Relaxed crystal structures

Lu2CoGe2 (C2/m), relaxed in r2SCAN:
{"group": "C2/m", "cell": {"a": 10.126, "b": 4.11, "c": 9.917, "beta": 117.25}, "sites": [["Lu", "4i", 0.0065, 0, 0.3331], ["Lu", "4i", 0.1888, 0, 0.116], ["Co", "4i", 0.2736, 0, 0.6572], ["Ge", "4i", 0.3443, 0, 0.4393], ["Ge", "4i", 0.4837, 0, 0.1215]]}

LuRuGe (Pnma), relaxed in r2SCAN:
{"group": "Pnma", "cell": {"a": 6.882, "b": 4.321, "c": 7.181}, "sites": [["Lu", "4c", -0.009, 0.25, 0.6917], ["Ru", "4c", 0.1562, 0.25, 0.0614], ["Ge", "4c", 0.294, 0.25, 0.3916]]}

Lu4Os7Ge6 (Im-3m), relaxed in r2SCAN:
{"group": "Im-3m", "cell": {"a": 8.252}, "sites": [["Lu", "8c", 0.25, 0.25, 0.25], ["Os", "2a", 0, 0, 0], ["Os", "12d", 0.25, 0, 0.5], ["Ge", "12e", 0.3095, 0, 0]]}

LuOsGe (P-62m), relaxed in r2SCAN:
{"group": "P-62m", "cell": {"a": 7.238, "c": 3.549}, "sites": [["Lu", "3g", 0.6019, 0, 0.5], ["Ge", "3f", 0.2673, 0, 0], ["Os", "2c", "1/3", "2/3", 0], ["Os", "1b", 0, 0, 0.5]]}

LuOsGe (P-62m), relaxed in r2SCAN:
{"group": "P-62m", "cell": {"a": 7.07, "c": 3.587}, "sites": [["Lu", "3g", 0.5988, 0, 0.5], ["Os", "3f", 0.2488, 0, 0], ["Ge", "2c", "1/3", "2/3", 0], ["Ge", "1b", 0, 0, 0.5]]}

Lu3Os4Ge2 (P-62m), relaxed in r2SCAN:
{"group": "P-62m", "cell": {"a": 6.773, "c": 4.03}, "sites": [["Lu", "3g", 0.5794, 0, 0.5], ["Os", "3f", 0.2368, 0, 0], ["Ge", "2c", "1/3", "2/3", 0], ["Os", "1b", 0, 0, 0.5]]}

LuOs2Ge2 (I4/mmm), relaxed in r2SCAN:
{"group": "I4/mmm", "cell": {"a": 4.226, "c": 9.734}, "sites": [["Lu", "2a", 0, 0, 0], ["Os", "4d", 0, 0.5, 0.25], ["Ge", "4e", 0, 0, 0.3736]]}

Lu6Os7Ge5 (P-62m), relaxed in r2SCAN:
{"group": "P-62m", "cell": {"a": 6.874, "c": 7.739}, "sites": [["Lu", "3f", 0.5845, 0, 0], ["Lu", "3g", 0.5924, 0, 0.5], ["Os", "6i", 0.2412, 0, 0.2539], ["Os", "1a", 0, 0, 0], ["Ge", "1b", 0, 0, 0.5], ["Ge", "4h", "1/3", "2/3", 0.2491]]}

LuOs2Ge (Fm-3m), relaxed in r2SCAN:
{"group": "Fm-3m", "cell": {"a": 6.33}, "sites": [["Lu", "4a", 0, 0, 0], ["Ge", "4b", 0.5, 0.5, 0.5], ["Os", "8c", 0.25, 0.25, 0.25]]}

ScOs2Ge (Fm-3m), relaxed in r2SCAN:
{"group": "Fm-3m", "cell": {"a": 6.202}, "sites": [["Sc", "4a", 0, 0, 0], ["Ge", "4b", 0.5, 0.5, 0.5], ["Os", "8c", 0.25, 0.25, 0.25]]}

LuRuGe (P-62m), relaxed in r2SCAN:
{"group": "P-62m", "cell": {"a": 7.099, "c": 3.574}, "sites": [["Lu", "3g", 0.6005, 0, 0.5], ["Ru", "3f", 0.2466, 0, 0], ["Ge", "2c", "1/3", "2/3", 0], ["Ge", "1b", 0, 0, 0.5]]}
